Relaxed crystal structures

InNbO4 (P2/c), relaxed in HSEsol:
{"group": "P2/c", "cell": {"a": 4.815, "b": 5.739, "c": 5.104, "beta": 91.06}, "sites": [["In", "2e", 0, 0.1808, 0.25], ["Nb", "2f", 0.5, 0.6773, 0.25], ["O", "4g", 0.2399, 0.1195, 0.5989], ["O", "4g", 0.2858, 0.3973, 0.0623]]}
